Relaxed structures: Fm-3m KCl(100) on R-3m NaRhO2(10-14)

2 cells of KCl(100) on 2 of NaRhO2(10-14), with [010] along [20-2-1]; the film is strained by −0.3% and −0.7% in the plane and +0.4% along its normal. The learned potential PET-MAD placed the film on the substrate, for up to three pairs of terminations. DFT then relaxed up to 6 Å on each side of the interface, with the rest of the substrate held and the rest of the film rigid, and the same atoms of each slab alone.

The interface (12 Cl, 12 K, 18 Na, 36 O and 18 Rh atoms), relaxed in r2SCAN+rVV10:
96
Lattice="0 6.1989 0 -6.2216 0 0 0 0 50.4" pbc="T T F"
Na -3.113 6.116 7.139
Na -0.003 6.116 7.139
O -4.672 1.681 7.175
O -1.561 1.681 7.175
Rh -3.118 2.977 7.302
Rh -0.007 2.977 7.302
O -4.673 4.363 7.391
O -1.562 4.363 7.391
O -3.113 3.203 9.289
O -0.002 3.203 9.289
Na -4.669 1.426 9.444
Na -1.558 1.426 9.444
Rh -4.669 4.56 9.448
Rh -1.559 4.56 9.448
O -3.114 5.905 9.573
O -0.003 5.905 9.573
O -4.667 4.761 11.525
O -1.556 4.761 11.525
Na -3.111 3.026 11.645
Na -0.001 3.026 11.645
Rh -3.112 6.125 11.634
Rh -0.001 6.125 11.634
O -4.666 1.29 11.76
O -1.555 1.29 11.76
O -3.111 0.134 13.684
O 0 0.134 13.684
Rh -4.666 1.493 13.82
Rh -1.555 1.493 13.82
Na -4.666 4.592 13.82
Na -1.555 4.592 13.82
O -3.111 2.852 13.956
O 0 2.852 13.956
O -4.666 1.695 15.88
O -1.555 1.695 15.88
Rh -3.111 3.054 16.015
Rh 0 3.054 16.015
Na -3.111 6.153 16.015
Na 0 6.153 16.015
O -4.666 4.413 16.151
O -1.555 4.413 16.151
O -3.111 3.256 18.075
O 0 3.256 18.075
Na -4.666 1.516 18.211
Na -1.555 1.516 18.211
Rh -4.666 4.615 18.211
Rh -1.555 4.615 18.211
O -3.111 5.974 18.347
O 0 5.974 18.347
O -4.664 4.82 20.272
O -1.555 4.82 20.272
Na -6.22 3.078 20.423
Na -3.109 3.074 20.393
Rh -6.22 6.181 20.4
Rh -3.109 6.181 20.405
O -4.665 1.338 20.533
O -1.553 1.338 20.533
O -6.218 0.201 22.446
O -3.107 0.194 22.46
Rh -4.665 1.537 22.613
Rh -1.55 1.537 22.613
Na -4.654 4.654 22.618
Na -1.56 4.654 22.62
O -6.218 2.91 22.822
O -3.107 2.854 22.769
O -4.66 1.701 24.656
O -1.549 1.702 24.656
Rh -3.105 3.118 24.733
Na -6.22 6.128 24.683
Rh -6.213 3.065 24.865
O -4.65 4.399 24.92
O -1.558 4.396 24.925
Na -3.102 6.176 25.026
Cl -6.173 3 27.388
K -6.154 6.099 27.62
K -3.046 3.205 27.689
Cl -3.049 0.105 27.832
K -6.153 3.086 30.701
Cl -6.151 6.186 30.741
K -3.041 0.043 30.829
Cl -3.042 3.144 30.778
K -6.149 0.016 33.885
Cl -3.038 0.016 33.885
Cl -6.149 3.116 33.885
K -3.038 3.116 33.885
Cl -6.149 0.016 37.017
K -3.038 0.016 37.017
K -6.149 3.116 37.017
Cl -3.038 3.116 37.017
K -6.139 0.022 40.144
Cl -3.032 0.022 40.145
Cl -6.143 3.121 40.145
K -3.029 3.122 40.144
K -3.035 0.02 43.24
K -6.146 3.12 43.24
Cl -6.146 0.021 43.267
Cl -3.035 3.12 43.267

The strained slab of Fm-3m KCl(100) alone (12 Cl and 12 K atoms), relaxed in r2SCAN+rVV10:
24
Lattice="0 6.1989 0 -6.2216 0 0 0 0 28.8" pbc="T T F"
K -6.136 0.033 6.614
Cl -3.025 0.043 6.59
Cl -6.134 3.139 6.583
K -3.022 3.149 6.615
Cl -6.136 0.034 9.712
K -3.022 0.042 9.716
K -6.134 3.13 9.702
Cl -3.024 3.137 9.712
K -6.139 0.03 12.836
Cl -3.028 0.03 12.836
Cl -6.139 3.13 12.836
K -3.028 3.13 12.836
Cl -6.139 0.03 15.968
K -3.028 0.03 15.968
K -6.139 3.13 15.968
Cl -3.028 3.13 15.968
K -6.13 0.036 19.095
Cl -3.022 0.036 19.096
Cl -6.133 3.135 19.096
K -3.019 3.136 19.095
Cl -6.136 0.035 22.217
K -3.025 0.034 22.191
K -6.136 3.134 22.191
Cl -3.025 3.134 22.217
